Relaxed surfaces of MgV2B6 (R-3m)

Miller indices refer to the conventional cell with roughly a = 5.2 Å, c = 9.6 Å. A slab's termination, or an adsorbate's site, needn't be the most stable one. Unless it was free, the lattice is the bulk crystal's, which may come from another functional.

A (11-23) slab (30 B, 5 Mg and 10 V atoms), relaxed in r2SCAN:
45
Lattice="4.3419 0 0 -1.2507 8.4248 0 0 0 23.2356" pbc="T T F"
Mg 3.069 3.639 7.246
B -0.121 1.593 7.386
B 0.826 4.518 7.394
B 1.857 7.271 7.359
B 4.259 0.007 7.773
V 2.061 0.788 7.751
B 0.887 2.853 7.836
B 1.943 5.657 7.835
V -0.161 6.447 7.758
B 1.951 2.482 9.22
B 3.007 5.252 9.25
B -0.316 8.093 9.278
V -0.189 1.665 9.619
Mg 1.863 7.282 9.637
V 0.8 4.489 9.668
B 1.949 0.898 9.935
B 2.989 3.687 9.914
B -0.325 6.474 9.959
B 2.987 0.505 11.299
B -0.336 3.318 11.279
B 0.698 6.102 11.283
Mg 1.841 2.511 11.618
V 2.892 5.322 11.602
V -0.461 8.125 11.633
B 0.694 4.517 11.937
B 4.018 1.704 11.956
B 1.733 7.345 11.953
B 0.692 1.335 13.321
B 1.733 4.124 13.301
B 2.755 6.972 13.277
V 2.881 0.533 13.568
V -0.472 3.357 13.617
Mg 0.568 6.165 13.599
B 1.73 2.54 14.016
B 2.747 5.353 13.958
B -0.576 8.195 13.986
B 2.795 2.169 15.4
B 0.487 7.789 15.4
V 1.621 4.234 15.484
B -0.578 5.015 15.462
V 2.592 6.999 15.477
B 2.855 0.504 15.841
B 3.802 3.429 15.849
B 0.574 6.176 15.877
Mg 0.612 1.383 15.989

A (11-23) slab with H added as an adsorbate (60 B, 1 H, 10 Mg and 20 V atoms), relaxed in r2SCAN with the first 48 atoms held:
91
Lattice="-8.6839 0 0 -3.0913 -8.4248 0 0 0 23.2356" pbc="T T F"
Mg -8.706 -4.786 5.996
Mg -4.364 -4.786 5.996
B -7.554 -6.832 6.136
B -3.212 -6.832 6.136
B -6.607 -3.907 6.144
B -2.265 -3.907 6.144
B -5.576 -1.154 6.109
B -1.234 -1.154 6.109
B -7.516 -8.418 6.523
B -3.174 -8.418 6.523
V -9.715 -7.637 6.501
V -5.373 -7.637 6.501
V -7.595 -1.977 6.508
V -3.253 -1.977 6.508
B -6.547 -5.571 6.586
B -2.205 -5.571 6.586
B -5.49 -2.767 6.585
B -1.148 -2.767 6.585
B -9.824 -5.942 7.97
B -5.482 -5.942 7.97
B -8.768 -3.173 8
B -4.426 -3.173 8
B -7.749 -0.331 8.028
B -3.407 -0.331 8.028
V -7.622 -6.759 8.369
V -3.28 -6.759 8.369
V -6.633 -3.936 8.418
V -2.291 -3.936 8.418
Mg -5.571 -1.143 8.387
Mg -1.229 -1.143 8.387
B -9.827 -7.526 8.685
B -5.485 -7.526 8.685
B -8.786 -4.738 8.664
B -4.444 -4.738 8.664
B -7.758 -1.951 8.709
B -3.416 -1.951 8.709
B -8.788 -7.92 10.049
B -4.446 -7.92 10.049
B -7.77 -5.107 10.029
B -3.428 -5.107 10.029
B -6.736 -2.323 10.033
B -2.394 -2.323 10.033
Mg -9.935 -5.914 10.368
Mg -5.593 -5.914 10.368
V -8.883 -3.103 10.352
V -4.541 -3.103 10.352
V -7.895 -0.3 10.383
V -3.553 -0.3 10.383
B -7.755 -6.722 10.705
B -3.42 -6.722 10.713
B -6.738 -3.908 10.687
B -2.398 -3.907 10.686
B -5.699 -1.08 10.703
B -1.36 -1.077 10.704
B -10.047 -4.303 12.048
B -9.019 -1.457 12.023
B -4.68 -1.451 12.031
B -11.084 -7.089 12.069
B -6.74 -7.092 12.073
B -5.702 -4.304 12.052
V -8.893 -7.895 12.317
V -4.532 -7.91 12.349
Mg -6.867 -2.26 12.35
Mg -2.528 -2.261 12.35
V -7.902 -5.072 12.364
V -3.56 -5.054 12.356
B -9.024 -3.08 12.69
B -4.689 -3.069 12.708
B -8.01 -0.232 12.742
B -3.667 -0.228 12.745
B -10.043 -5.884 12.756
B -5.701 -5.892 12.768
B -8.978 -6.256 14.137
B -2.622 -0.632 14.14
B -4.672 -6.233 14.163
V -10.156 -4.174 14.225
V -5.821 -4.178 14.23
B -8.018 -3.41 14.214
B -3.677 -3.406 14.218
V -9.187 -1.498 14.197
V -4.859 -1.431 14.227
B -6.962 -0.634 14.151
B -8.945 -7.918 14.6
Mg -11.158 -6.987 14.635
B -7.979 -4.994 14.596
B -3.651 -4.988 14.612
B -6.869 -2.251 14.633
B -2.52 -2.248 14.636
B -4.661 -7.884 14.665
Mg -6.854 -7.038 14.766
H -3.828 -8.282 15.516

A (11-23) slab with H added as an adsorbate (60 B, 1 H, 10 Mg and 20 V atoms), relaxed in r2SCAN with the first 48 atoms held:
91
Lattice="-8.6839 0 0 -3.0913 -8.4248 0 0 0 23.2356" pbc="T T F"
Mg -8.706 -4.786 5.996
Mg -4.364 -4.786 5.996
B -7.554 -6.832 6.136
B -3.212 -6.832 6.136
B -6.607 -3.907 6.144
B -2.265 -3.907 6.144
B -5.576 -1.154 6.109
B -1.234 -1.154 6.109
B -7.516 -8.418 6.523
B -3.174 -8.418 6.523
V -9.715 -7.637 6.501
V -5.373 -7.637 6.501
V -7.595 -1.977 6.508
V -3.253 -1.977 6.508
B -6.547 -5.571 6.586
B -2.205 -5.571 6.586
B -5.49 -2.767 6.585
B -1.148 -2.767 6.585
B -9.824 -5.942 7.97
B -5.482 -5.942 7.97
B -8.768 -3.173 8
B -4.426 -3.173 8
B -7.749 -0.331 8.028
B -3.407 -0.331 8.028
V -7.622 -6.759 8.369
V -3.28 -6.759 8.369
V -6.633 -3.936 8.418
V -2.291 -3.936 8.418
Mg -5.571 -1.143 8.387
Mg -1.229 -1.143 8.387
B -9.827 -7.526 8.685
B -5.485 -7.526 8.685
B -8.786 -4.738 8.664
B -4.444 -4.738 8.664
B -7.758 -1.951 8.709
B -3.416 -1.951 8.709
B -8.788 -7.92 10.049
B -4.446 -7.92 10.049
B -7.77 -5.107 10.029
B -3.428 -5.107 10.029
B -6.736 -2.323 10.033
B -2.394 -2.323 10.033
Mg -9.935 -5.914 10.368
Mg -5.593 -5.914 10.368
V -8.883 -3.103 10.352
V -4.541 -3.103 10.352
V -7.895 -0.3 10.383
V -3.553 -0.3 10.383
B -7.759 -6.72 10.706
B -3.42 -6.714 10.716
B -6.736 -3.909 10.687
B -2.401 -3.906 10.688
B -5.7 -1.08 10.703
B -1.359 -1.078 10.701
B -10.04 -4.298 12.048
B -4.681 -1.452 12.028
B -9.02 -1.446 12.025
B -11.087 -7.088 12.074
B -6.744 -7.09 12.069
B -5.707 -4.303 12.053
V -8.894 -7.894 12.319
V -4.559 -7.899 12.317
Mg -6.866 -2.257 12.349
Mg -2.528 -2.252 12.344
V -7.903 -5.067 12.365
V -3.549 -5.068 12.411
B -9.022 -3.058 12.694
B -4.693 -3.074 12.715
B -8.007 -0.227 12.732
B -3.674 -0.228 12.738
B -10.052 -5.88 12.772
B -5.705 -5.887 12.767
B -8.985 -6.25 14.143
B -4.67 -6.258 14.144
B -6.952 -0.632 14.146
V -5.846 -4.177 14.238
V -10.127 -4.147 14.2
B -8.016 -3.401 14.223
B -3.684 -3.413 14.16
V -9.196 -1.434 14.218
V -4.853 -1.422 14.227
B -2.618 -0.634 14.153
B -8.94 -7.91 14.597
B -4.61 -7.912 14.603
B -7.978 -4.989 14.603
B -2.536 -2.257 14.623
B -6.861 -2.244 14.631
Mg -11.189 -7.075 14.669
Mg -6.836 -7.042 14.747
B -3.681 -4.989 14.698
H -2.864 -5.192 15.626

A (11-23) slab with N added as an adsorbate (60 B, 10 Mg, 1 N and 20 V atoms), relaxed in r2SCAN with the first 48 atoms held:
91
Lattice="-8.6839 0 0 -3.0913 -8.4248 0 0 0 23.2356" pbc="T T F"
Mg -8.706 -4.786 5.996
Mg -4.364 -4.786 5.996
B -7.554 -6.832 6.136
B -3.212 -6.832 6.136
B -6.607 -3.907 6.144
B -2.265 -3.907 6.144
B -5.576 -1.154 6.109
B -1.234 -1.154 6.109
B -7.516 -8.418 6.523
B -3.174 -8.418 6.523
V -9.715 -7.637 6.501
V -5.373 -7.637 6.501
V -7.595 -1.977 6.508
V -3.253 -1.977 6.508
B -6.547 -5.571 6.586
B -2.205 -5.571 6.586
B -5.49 -2.767 6.585
B -1.148 -2.767 6.585
B -9.824 -5.942 7.97
B -5.482 -5.942 7.97
B -8.768 -3.173 8
B -4.426 -3.173 8
B -7.749 -0.331 8.028
B -3.407 -0.331 8.028
V -7.622 -6.759 8.369
V -3.28 -6.759 8.369
V -6.633 -3.936 8.418
V -2.291 -3.936 8.418
Mg -5.571 -1.143 8.387
Mg -1.229 -1.143 8.387
B -9.827 -7.526 8.685
B -5.485 -7.526 8.685
B -8.786 -4.738 8.664
B -4.444 -4.738 8.664
B -7.758 -1.951 8.709
B -3.416 -1.951 8.709
B -8.788 -7.92 10.049
B -4.446 -7.92 10.049
B -7.77 -5.107 10.029
B -3.428 -5.107 10.029
B -6.736 -2.323 10.033
B -2.394 -2.323 10.033
Mg -9.935 -5.914 10.368
Mg -5.593 -5.914 10.368
V -8.883 -3.103 10.352
V -4.541 -3.103 10.352
V -7.895 -0.3 10.383
V -3.553 -0.3 10.383
B -7.758 -6.72 10.701
B -3.412 -6.721 10.703
B -6.738 -3.909 10.684
B -2.397 -3.905 10.693
B -5.701 -1.08 10.701
B -1.359 -1.083 10.712
B -5.698 -4.303 12.038
B -9.019 -1.451 12.041
B -4.681 -1.452 12.024
B -11.081 -7.094 12.08
B -6.748 -7.087 12.063
B -10.043 -4.298 12.06
V -8.896 -7.894 12.313
V -4.547 -7.876 12.312
Mg -6.863 -2.253 12.336
V -7.904 -5.068 12.363
V -3.559 -5.08 12.352
Mg -2.522 -2.261 12.392
B -9.012 -3.075 12.707
B -4.686 -3.075 12.694
B -8.009 -0.238 12.74
B -3.672 -0.226 12.728
B -10.038 -5.89 12.768
B -5.707 -5.889 12.76
B -4.619 -6.262 14.118
B -7.936 -3.452 14.1
B -2.635 -0.601 14.108
B -8.976 -6.258 14.166
V -5.806 -4.209 14.219
B -3.717 -3.424 14.152
V -4.838 -1.424 14.232
B -6.951 -0.649 14.172
V -10.132 -4.194 14.303
V -9.213 -1.454 14.335
B -8.92 -7.926 14.593
B -4.588 -7.926 14.576
B -7.948 -5.003 14.601
B -3.613 -4.996 14.589
B -6.819 -2.285 14.602
Mg -11.158 -7.048 14.764
Mg -6.814 -7.04 14.781
B -2.651 -2.201 14.792
N -1.484 -2.624 15.499

A (11-23) slab with N added as an adsorbate (60 B, 10 Mg, 1 N and 20 V atoms), relaxed in r2SCAN with the first 48 atoms held:
91
Lattice="-8.6839 0 0 -3.0913 -8.4248 0 0 0 23.2356" pbc="T T F"
Mg -8.706 -4.786 5.996
Mg -4.364 -4.786 5.996
B -7.554 -6.832 6.136
B -3.212 -6.832 6.136
B -6.607 -3.907 6.144
B -2.265 -3.907 6.144
B -5.576 -1.154 6.109
B -1.234 -1.154 6.109
B -7.516 -8.418 6.523
B -3.174 -8.418 6.523
V -9.715 -7.637 6.501
V -5.373 -7.637 6.501
V -7.595 -1.977 6.508
V -3.253 -1.977 6.508
B -6.547 -5.571 6.586
B -2.205 -5.571 6.586
B -5.49 -2.767 6.585
B -1.148 -2.767 6.585
B -9.824 -5.942 7.97
B -5.482 -5.942 7.97
B -8.768 -3.173 8
B -4.426 -3.173 8
B -7.749 -0.331 8.028
B -3.407 -0.331 8.028
V -7.622 -6.759 8.369
V -3.28 -6.759 8.369
V -6.633 -3.936 8.418
V -2.291 -3.936 8.418
Mg -5.571 -1.143 8.387
Mg -1.229 -1.143 8.387
B -9.827 -7.526 8.685
B -5.485 -7.526 8.685
B -8.786 -4.738 8.664
B -4.444 -4.738 8.664
B -7.758 -1.951 8.709
B -3.416 -1.951 8.709
B -8.788 -7.92 10.049
B -4.446 -7.92 10.049
B -7.77 -5.107 10.029
B -3.428 -5.107 10.029
B -6.736 -2.323 10.033
B -2.394 -2.323 10.033
Mg -9.935 -5.914 10.368
Mg -5.593 -5.914 10.368
V -8.883 -3.103 10.352
V -4.541 -3.103 10.352
V -7.895 -0.3 10.383
V -3.553 -0.3 10.383
B -7.759 -6.718 10.703
B -3.416 -6.722 10.711
B -6.741 -3.909 10.685
B -2.395 -3.906 10.686
B -5.699 -1.082 10.702
B -1.356 -1.079 10.71
B -5.706 -4.301 12.049
B -9.019 -1.459 12.03
B -4.676 -1.455 12.022
B -11.087 -7.089 12.085
B -6.747 -7.085 12.067
B -10.045 -4.297 12.054
V -8.891 -7.897 12.304
V -4.545 -7.873 12.337
Mg -6.867 -2.264 12.333
V -7.912 -5.061 12.369
V -3.566 -5.073 12.355
Mg -2.518 -2.26 12.352
B -9.021 -3.073 12.701
B -4.682 -3.077 12.697
B -8.007 -0.238 12.739
B -3.66 -0.229 12.718
B -10.055 -5.882 12.778
B -5.702 -5.886 12.76
B -4.645 -6.232 14.117
B -6.892 -0.642 14.083
B -2.668 -0.615 14.126
B -8.984 -6.253 14.166
V -10.159 -4.193 14.246
V -5.82 -4.17 14.228
B -8.011 -3.399 14.188
B -3.664 -3.418 14.203
V -4.823 -1.424 14.226
V -9.144 -1.369 14.36
B -8.917 -7.918 14.571
B -7.985 -4.979 14.602
B -3.621 -5.01 14.596
B -6.819 -2.257 14.595
B -2.559 -2.227 14.629
B -4.679 -7.885 14.747
Mg -6.854 -7.016 14.741
Mg -11.117 -7.019 14.892
N -0.595 -0.089 15.593
